Relaxed structures: amorphous Si9Te77Se14

A learned potential made each cell by melting and quenching, and DFT then relaxed it at 0 K.

A cell of the glass, with its volume free (14 Se, 9 Si and 77 Te atoms), relaxed in r2SCAN+rVV10:
100
Lattice="15.2685 0 0 0 15.2685 0 0 0 15.2685" pbc="T T T"
Te 5.891 4.425 0.035
Te 7.98 10.047 0.293
Te 14.068 5.387 0.532
Te 13.048 8.653 0.637
Te 10.898 3.771 0.792
Te 3.277 4.071 0.821
Te 2.732 0.655 0.962
Te 8.903 1.966 1.444
Te 5.938 8.425 1.438
Te 11.102 10.611 1.593
Te 3.8 11.726 1.696
Te 5.284 0.637 1.845
Te 8.107 12.264 1.907
Te 1.699 13.456 1.902
Te 13.206 0.929 2.038
Te 1.748 7.782 2.381
Te 10.205 6.723 2.459
Te 13.147 12.289 2.636
Te 10.715 15.154 2.824
Te 15.041 10.021 2.866
Te 15.066 5.72 3.056
Te 7.614 6.639 3.602
Te 11.313 8.681 4.083
Te 5.182 2.356 4.165
Te 4.528 6.068 4.444
Te 7.508 10.511 4.476
Te 14.336 1.419 4.558
Te 2.523 2.668 4.59
Te 8.881 3.411 4.66
Te 7.795 14.742 4.692
Te 3.102 8.494 4.823
Te 13.117 3.895 4.922
Se 4.43 12.846 4.937
Te 1.197 11.187 5.024
Te 11.742 13.302 5.025
Si 6.628 12.629 5.57
Te 10.967 2.038 5.725
Te 14.523 7.61 6.06
Se 1.329 14.498 6.148
Te 8.55 5.77 6.191
Te 11.827 6.712 6.221
Te 10.881 10.719 6.6
Si 2.367 1.205 6.655
Si 3.407 13.741 6.786
Te 9.624 14.705 6.779
Te 7.585 9.017 6.969
Te 0.214 5.12 7.057
Te 4.712 5.183 7.078
Te 14.708 11.338 7.17
Se 4.337 0.423 7.535
Te 4.901 8.905 7.542
Se 13.262 0.639 8.146
Te 6.937 12.75 8.075
Se 1.352 2.545 8.271
Te 2.463 6.2 8.323
Se 2.954 12.162 8.364
Te 10.749 8.459 8.517
Si 5.009 11.206 8.637
Te 0.05 9.09 8.679
Te 11.62 12.371 8.717
Se 7.383 2.291 9.176
Se 10.9 3.622 9.321
Si 15.097 1.231 9.418
Si 12.179 1.777 9.821
Te 7.651 6.624 10.021
Te 9.809 10.662 10.236
Te 1.273 14.674 10.239
Si 9.291 2.387 10.428
Te 13.095 7.15 10.525
Se 10.535 0.48 10.757
Se 5.252 10.908 10.9
Se 14.003 2.426 11.044
Te 5.298 5.303 10.96
Te 1.112 10.52 11.042
Si 6.46 3.045 11.163
Te 0.306 5.936 11.195
Te 3.486 9.047 11.307
Te 14.401 13.381 11.446
Te 2.511 3.386 11.739
Te 6.563 14.447 11.672
Te 8.037 8.592 11.876
Te 12.449 9.946 11.862
Te 4.756 1.418 12.074
Te 11.152 5.773 12.088
Se 8.404 3.156 12.393
Te 9.251 12.531 12.996
Te 2.841 12.888 13.189
Te 1.618 6.848 13.495
Te 11.963 12.214 13.465
Te 9.983 7.566 13.728
Te 14.553 9.633 13.739
Se 11.6 2.727 13.818
Si 1.95 4.38 13.969
Te 0.313 13.541 14.058
Te 5.63 6.961 14.339
Te 6.386 13.75 14.317
Te 12.117 0.298 14.376
Te 3.388 10.523 14.478
Se 15.266 3.381 14.693
Te 9.213 14.779 14.761

A cell of the glass, with its volume free (14 Se, 9 Si and 77 Te atoms), relaxed in r2SCAN+rVV10:
100
Lattice="15.2732 0 0 0 15.2732 0 0 0 15.2732" pbc="T T T"
Si 5.343 0.085 0.337
Te 4.262 4.742 0.297
Te 5.238 12.856 0.271
Te 6.65 7.157 0.407
Se 13.576 13.736 0.945
Se 14.636 10.231 1.054
Te 3.01 0.709 1.155
Se 10.705 11.314 1.57
Te 9.299 5.441 1.656
Si 8.391 14.375 1.723
Se 6.947 0.923 1.799
Te 14.196 1.624 2.31
Si 14.594 12.141 2.302
Si 11.842 13.124 2.339
Te 9.985 2.842 2.45
Te 7.096 12.392 2.48
Te 12.387 7.313 2.565
Se 1.057 7.277 2.655
Si 14.485 8.664 2.722
Te 3.378 10.706 2.698
Te 7.079 8.527 2.91
Te 15.111 4.15 2.951
Te 4.112 5.139 3.068
Te 1.595 12.844 3.111
Te 10.335 14.953 3.294
Te 2.335 3.224 3.902
Se 13.07 12.205 4.043
Te 8.103 6.054 4.151
Te 0.441 0.445 4.52
Te 4.849 14.509 4.612
Si 0.78 7.538 4.932
Te 9.237 9.194 4.887
Se 14.749 9.434 4.893
Te 9.315 3.475 5.272
Te 3.805 10.147 5.338
Te 9.553 11.859 5.351
Te 11.811 4.705 5.652
Te 6.246 1.236 5.803
Te 3.018 7.557 6.044
Te 14.982 5.628 6.3
Te 12.23 2.016 6.361
Te 2.813 13.973 6.46
Te 6.332 7.062 6.728
Te 12.038 8.315 6.663
Te 14.911 1.807 6.944
Te 7.285 12.464 6.898
Te 13.455 14.134 7.42
Te 8.051 15.002 7.475
Te 4.974 4.559 7.646
Te 12.133 11.624 7.61
Te 3.117 2.098 8.099
Te 14.314 7.608 8.161
Te 7.027 9.011 8.549
Te 8.815 5.457 8.61
Te 10.063 8.166 8.622
Te 4.387 13.239 8.613
Te 7.537 2.765 8.972
Te 4.254 9.873 9.041
Se 0.892 11.021 9.004
Te 11.392 4.547 9.108
Te 12.324 0.123 9.63
Te 4.726 0.621 9.728
Te 13.766 10.718 9.784
Te 10.396 13.294 9.811
Te 4.109 5.978 9.902
Te 1.368 13.482 9.901
Te 14.504 3.016 10.062
Te 9.753 1.923 10.507
Se 8.417 11.262 10.508
Te 1.572 1.62 10.582
Si 4.658 10.524 11.449
Se 9.002 14.895 11.383
Te 5.877 12.766 11.69
Te 14.482 13.26 11.667
Te 1.592 8.236 11.781
Te 4.706 4.214 11.857
Te 11.476 4.631 11.925
Te 0.437 4.963 11.984
Te 13.415 6.631 11.968
Te 10.206 8.131 12.113
Se 5.846 8.758 12.321
Si 9.469 10.549 12.39
Te 7.374 4.914 12.519
Te 2.47 10.763 12.726
Se 11.238 11.882 13.071
Te 3.664 13.876 13.067
Te 0.253 0.14 13.172
Te 5.805 1.012 13.319
Te 12.819 0.929 13.466
Te 1.755 6.774 14.1
Se 8.188 10.664 14.307
Te 7.418 3.104 14.628
Te 4.697 8.866 14.631
Te 10.468 2.928 14.729
Te 2.28 2.877 14.927
Te 10.73 8.091 14.88
Si 9.864 12.1 14.876
Se 9.282 14.304 14.887
Te 13.447 3.151 14.969
Te 13.194 6.81 15.08

A cell of the glass, with its volume free (14 Se, 9 Si and 77 Te atoms), relaxed in r2SCAN+rVV10:
100
Lattice="15.211 0 0 0 15.211 0 0 0 15.211" pbc="T T T"
Te 10.163 14.561 0.3
Se 14.638 3.336 0.359
Se 12.55 10.844 0.451
Te 2.42 7.392 0.621
Se 10.046 8.43 0.841
Te 14.137 14.706 0.922
Te 3.49 14.098 1.079
Te 10.954 4.86 1.39
Te 0.262 8.889 1.503
Te 1.375 11.491 1.471
Te 6.77 1.55 1.652
Se 7.045 12.759 1.76
Si 13.811 1.859 1.88
Si 8.218 14.715 1.926
Te 2.638 1.372 1.972
Si 11.171 10.005 2.087
Te 6.102 5.112 2.187
Te 5.638 7.81 2.224
Te 11.329 2.234 2.368
Te 13.68 5.91 2.697
Si 5.095 13.213 2.895
Te 2.222 4.861 2.959
Se 9.91 11.582 3.118
Te 13.463 13.337 3.379
Te 4.371 10.909 3.628
Te 9.817 5.465 3.83
Si 0.569 12.206 3.789
Se 14.938 1.987 3.901
Se 12.37 9.211 3.858
Te 7.773 8.374 4.045
Se 9.052 15.081 4.038
Si 7.131 1.186 4.157
Te 4.648 4.182 4.42
Te 0.546 6.346 4.653
Se 1.899 13.66 4.926
Te 5.269 14.813 4.883
Te 12.315 4.926 5.025
Si 10.922 10.664 4.964
Te 13.298 0.519 5.226
Se 0.474 10.462 5.249
Te 6.614 10.542 5.36
Se 7.157 2.935 5.487
Te 12.43 12.284 6.191
Te 2.738 1.753 6.491
Si 1.712 11.96 6.525
Te 12.721 7.375 6.617
Te 9.429 9.559 6.59
Te 10.411 3.482 7.192
Te 2.062 5.122 7.196
Te 10.36 14.351 7.234
Te 2.613 7.904 7.288
Se 3.478 11.08 7.522
Te 13.137 2.522 7.571
Te 6.817 6.636 7.573
Te 6.311 13.562 7.983
Te 0.144 13.059 8.218
Te 0.711 1.354 8.317
Te 8.024 0.533 8.379
Te 12.29 9.994 8.447
Se 13.937 6.295 8.571
Te 4.459 1.847 8.757
Te 6.57 9.065 9.003
Te 12.192 0.155 9.094
Te 3.801 4.501 9.439
Te 10.374 5.207 9.367
Te 7.627 4.926 9.522
Te 14.905 10.577 9.506
Te 3.33 7.964 9.937
Te 2.54 14.022 9.995
Te 11 12.866 10.271
Te 12.74 7.913 10.358
Te 0.821 3.762 10.479
Te 6.537 12.282 10.471
Te 2.53 11.328 10.717
Te 0.861 7.511 11.281
Te 8.614 14.655 11.26
Te 13.727 2.448 11.466
Te 6.567 7.954 11.682
Te 5.613 1.65 11.902
Te 10.223 1.673 11.877
Te 14.755 13.842 12.015
Te 4.78 13.956 11.95
Te 10.809 9.499 12.281
Te 9.646 6.86 12.616
Te 5.353 4.55 12.66
Te 1.326 5.305 12.823
Te 12.209 12.911 12.769
Te 2.888 1.464 12.897
Te 12.144 5.62 13.042
Te 1.068 11.748 13.126
Te 7.343 9.918 13.414
Te 3.101 9.09 13.618
Te 8.779 12.958 13.722
Te 14.909 1.326 13.762
Te 7.777 4.676 14.027
Te 8.924 2.113 14.309
Se 13.423 7.432 14.472
Si 11.742 8.982 14.59
Te 4.926 10.868 14.589
Te 3.647 2.999 15.124

A cell of the glass, with its volume free (14 Se, 9 Si and 77 Te atoms), relaxed in r2SCAN+rVV10:
100
Lattice="15.3376 0 0 0 15.3376 0 0 0 15.3376" pbc="T T T"
Se 3.645 8.199 0.146
Te 4.296 4.182 0.185
Te 14.486 8.97 0.337
Te 11.325 1.101 0.397
Se 7.353 6.321 0.389
Te 10.325 5.622 0.643
Te 1.302 1.722 0.914
Te 6.265 10.844 0.96
Te 14.384 13.194 0.998
Se 12.878 4.886 1.081
Te 10.046 8.758 1.366
Si 12.348 2.826 1.937
Te 9.828 11.52 2.137
Te 6.966 1.712 2.5
Te 6.365 5.08 2.566
Te 7.949 14.437 2.584
Te 2.732 12.389 2.655
Te 4.416 14.54 2.741
Te 13.212 9.415 2.752
Te 0.504 7.299 3.031
Te 12.5 13.639 2.994
Se 10.446 2.87 3.244
Si 10.233 5.157 3.164
Te 5.457 9.358 3.208
Te 2.662 1.251 3.317
Te 14.388 2.316 3.301
Te 2.529 5.491 3.283
Te 14.944 11.351 3.721
Te 12.306 6.091 4.277
Te 8.264 6.109 4.361
Te 9.886 14.82 4.52
Te 5.471 2.437 4.672
Te 1.414 9.402 4.701
Te 9.185 10.691 4.68
Te 13.832 15.316 4.831
Te 5.543 10.9 5.512
Te 1.561 4.135 5.58
Te 11.564 9.995 5.919
Te 8.243 2.529 6.112
Te 3.843 7.366 6.1
Te 3.093 12.115 6.221
Te 10.973 7.301 6.411
Te 8.365 13.498 6.553
Te 0.098 6.092 6.781
Te 12.255 3.3 6.854
Te 13.357 12.96 7.112
Te 4.195 14.537 7.188
Te 6.263 8.127 7.253
Te 4.223 4.757 7.361
Te 9.855 4.265 7.794
Te 15.073 9.577 7.802
Te 11.295 14.75 7.965
Te 8.121 0.542 8.061
Se 4.949 2.148 8.249
Se 1.046 2.316 8.468
Te 1.922 7.923 8.463
Te 6.607 5.647 8.605
Te 0.27 13.711 8.628
Te 9.069 8.803 8.807
Te 12.841 1.509 8.856
Te 6.453 12.585 8.914
Si 3.09 1.861 9.44
Se 3.418 10.04 9.445
Te 3.086 14.674 9.97
Te 14.979 5.57 10.26
Te 11.592 5.967 10.303
Te 13.899 10.085 10.25
Te 10.809 11.498 10.273
Si 0.812 3.303 10.538
Te 7.979 10.974 10.549
Te 8.918 6.879 10.77
Se 3.016 3.388 11.138
Te 15.077 12.499 11.08
Te 10.804 14.082 11.151
Te 9.821 2.19 11.271
Si 3.442 9.28 11.548
Te 6.209 0.745 11.687
Se 4.155 7.117 11.858
Te 14.883 1.875 12.198
Te 11.538 4.087 12.334
Se 6.686 4.652 12.289
Si 7.72 2.601 12.565
Se 1.394 9.115 12.603
Te 1.473 15.223 12.639
Se 4.781 10.76 12.694
Te 14.322 6.205 12.922
Se 11.536 8.631 12.998
Te 7.763 12.523 13.514
Si 2.635 7.447 13.561
Te 10.325 13.57 13.907
Te 5.931 14.605 13.976
Te 9.237 8.974 14.09
Te 12.89 10.537 14.052
Te 1.324 5.37 14.163
Te 3.317 1.625 14.314
Te 13.338 15.103 14.466
Si 6.589 4.465 14.569
Se 7.988 2.653 14.829
Si 4.17 10.371 14.895
Te 2.352 12.094 15.256

A cell of the glass, with its volume free (14 Se, 9 Si and 77 Te atoms), relaxed in r2SCAN+rVV10:
100
Lattice="15.263 0 0 0 15.263 0 0 0 15.263" pbc="T T T"
Se 12.016 11.214 0.245
Te 7.023 4.395 0.347
Te 3.019 4.99 0.458
Te 10.993 7.258 0.513
Te 3.845 1.178 0.61
Te 14.721 0.266 0.674
Te 9.14 10.94 0.838
Te 10.914 2.735 0.878
Te 4.125 7.433 0.986
Te 6.28 10.537 1.313
Te 13.072 4.796 1.827
Te 7.15 1.471 2.042
Te 6.478 6.547 2.097
Se 1.27 13.96 2.089
Se 14.604 10.572 2.367
Te 5.372 12.85 2.469
Te 0.474 4.122 2.791
Te 12.661 13.875 2.764
Te 8.99 14.681 2.771
Te 9.091 3.706 3.142
Si 14.907 12.772 3.067
Te 2.36 1.826 3.379
Se 2.709 10.063 3.397
Te 4.621 3.322 3.819
Te 13.616 0.976 3.886
Te 9.487 11.649 3.893
Te 11.329 5.356 3.972
Te 11.314 9.542 4.13
Si 0.596 10.31 4.252
Te 9.285 7.777 4.716
Se 0.28 12.344 5.248
Te 5.473 12.338 5.249
Te 5.6 8.368 5.331
Si 3.983 10.308 5.259
Te 14.32 4.15 5.355
Te 15.051 8.271 5.482
Te 8.315 15.115 5.567
Te 3.586 6.537 5.825
Te 2.849 0.015 6.151
Te 10.372 1.613 6.157
Te 12.722 0.194 6.446
Te 5.208 2.351 6.409
Te 7.584 3.965 6.557
Te 9.948 12.52 6.637
Si 1.915 8.16 6.865
Te 1.355 3.911 7.016
Te 12.194 10.884 7.145
Se 2.727 10.287 7.174
Te 8.647 8.655 7.414
Te 0.919 1.264 7.738
Te 13.253 4.934 8.038
Te 4.097 13.759 8.249
Te 11.146 7.955 8.286
Te 10.467 5.145 8.407
Se 1.009 7.393 8.82
Te 7.207 5.321 8.923
Te 15.261 13.331 8.86
Te 9.864 1.82 9.095
Te 3.591 4.351 9.405
Se 4.749 7.919 9.466
Te 11.469 14.685 9.478
Te 6.287 1.014 9.576
Te 6.32 11.348 9.643
Te 12.912 11.899 9.722
Te 13.51 2.75 9.809
Si 2.864 6.741 10.01
Te 8.264 9.516 10.383
Si 4.599 9.834 10.732
Te 9.099 13.709 10.689
Te 3.95 15.057 10.682
Se 2.513 10.741 10.869
Te 7.046 3.33 10.97
Se 14.496 8.561 11.304
Te 0.375 14.57 11.345
Te 2.208 2.975 11.417
Te 15.038 4.23 11.553
Te 10.191 11.414 11.704
Te 11.916 6.126 11.799
Te 9.98 2.296 11.987
Te 12.468 0.853 12.226
Se 2.473 6.684 12.257
Te 9.284 5.733 12.613
Te 14.695 12.41 12.814
Si 0.63 7.884 12.929
Se 5.096 9.505 12.931
Si 3.06 10.545 13.102
Te 12.997 9.722 13.224
Te 5.386 0.556 13.567
Te 4.974 4.485 13.756
Si 12.698 7.299 13.925
Te 9.111 8.182 13.898
Te 12.009 13.223 13.882
Te 13.311 2.486 14.414
Se 1.469 9.473 14.358
Te 5.748 13.162 14.422
Se 14.8 6.529 14.487
Te 3.017 12.623 14.466
Te 1.414 1.781 14.562
Te 8.739 1.483 14.675
Te 9.04 13.721 15.125

A cell of the glass, with its volume free (14 Se, 9 Si and 77 Te atoms), relaxed in r2SCAN+rVV10:
100
Lattice="15.3025 0 0 0 15.3025 0 0 0 15.3025" pbc="T T T"
Te 3.494 11.638 0.328
Te 13.102 0.782 0.38
Te 10.315 0.828 0.541
Te 11.875 12.133 0.723
Te 6.71 14.106 1.078
Te 13.918 4.787 1.197
Se 2.141 2.989 1.285
Te 10.109 5.341 1.31
Te 0.677 14.269 1.468
Te 7.901 3.691 1.645
Te 5.726 5.37 1.8
Se 2.002 6.822 1.762
Te 12.339 7.79 1.79
Te 7.473 11.581 1.907
Te 3.379 13.812 1.934
Si 0.986 4.786 2.095
Te 10.645 9.83 2.528
Te 15.081 10.072 2.468
Te 13.454 2.466 2.587
Te 10.84 13.668 2.862
Te 4.133 9.407 3.103
Te 7.563 0.41 3.265
Si 2.237 2.595 3.55
Te 14.265 7.76 3.969
Te 1.344 0.29 4.06
Te 1.886 10.784 4.113
Te 13.211 14.262 4.131
Te 5.865 11.281 4.22
Se 1.042 4.407 4.342
Te 9.911 5.727 4.372
Te 4.574 2.575 4.494
Te 5.11 5.302 4.493
Te 9.053 8.432 4.559
Te 10.345 2.531 4.783
Te 8.106 13.736 5.154
Te 14.164 11.928 5.313
Te 12.448 5.955 5.783
Te 4.16 14.428 6.08
Te 12.626 2.726 6.444
Te 0.622 8.723 6.374
Te 10.348 11.767 6.469
Te 8.195 2.462 6.566
Te 10.914 9.093 6.772
Te 7.376 5.134 6.939
Se 1.129 0.959 7.207
Te 3.819 8.215 7.234
Te 3.588 11.034 7.333
Te 6.627 8.371 7.543
Te 6.602 14.193 7.459
Te 12.25 0.3 7.715
Si 3.287 0.763 7.819
Te 14.659 6.598 7.758
Se 4.505 2.721 8.006
Te 13.929 12.584 8.016
Te 1.587 4.915 8.111
Te 0.023 2.793 8.884
Te 9.039 12.177 8.876
Te 12.772 10.158 9.049
Se 7.905 5.252 9.533
Te 4.988 11.396 9.636
Si 7.06 7.355 9.85
Se 3.631 15.265 9.947
Te 11.135 3.907 9.979
Te 0.775 10.556 10.136
Te 11.192 1.224 10.22
Si 4.722 1.961 10.152
Te 11.298 7.518 10.417
Se 0.892 8.032 10.7
Te 11.259 11.941 10.678
Te 13.749 4.621 10.83
Se 6.861 1.805 10.956
Te 4.796 7.522 10.997
Te 14.918 14.598 11.003
Te 8.773 8.72 11.151
Te 7.271 13.334 11.349
Te 2.838 11.67 11.51
Se 3.861 3.469 11.624
Te 0.674 1.41 12.411
Si 5.917 3.117 12.585
Si 0.513 8.254 12.918
Te 9.517 13.696 12.898
Te 13.739 2.856 13.041
Se 7.186 4.992 13.021
Te 6.855 10.375 13.019
Te 12.048 7.622 13.096
Si 5.566 6.616 13.22
Te 13.642 13.553 13.205
Te 13.818 9.725 13.445
Te 9.606 2.112 13.492
Te 5.236 13.053 13.542
Te 3.825 0.193 13.598
Se 0.306 6.11 13.731
Te 10.821 4.554 13.828
Se 2.496 8.876 13.96
Se 3.926 5.378 14.276
Te 0.69 12.333 14.434
Te 9.446 11.335 14.48
Te 5.619 1.888 14.806
Si 2.216 6.792 14.791
Te 6.484 8.299 14.883
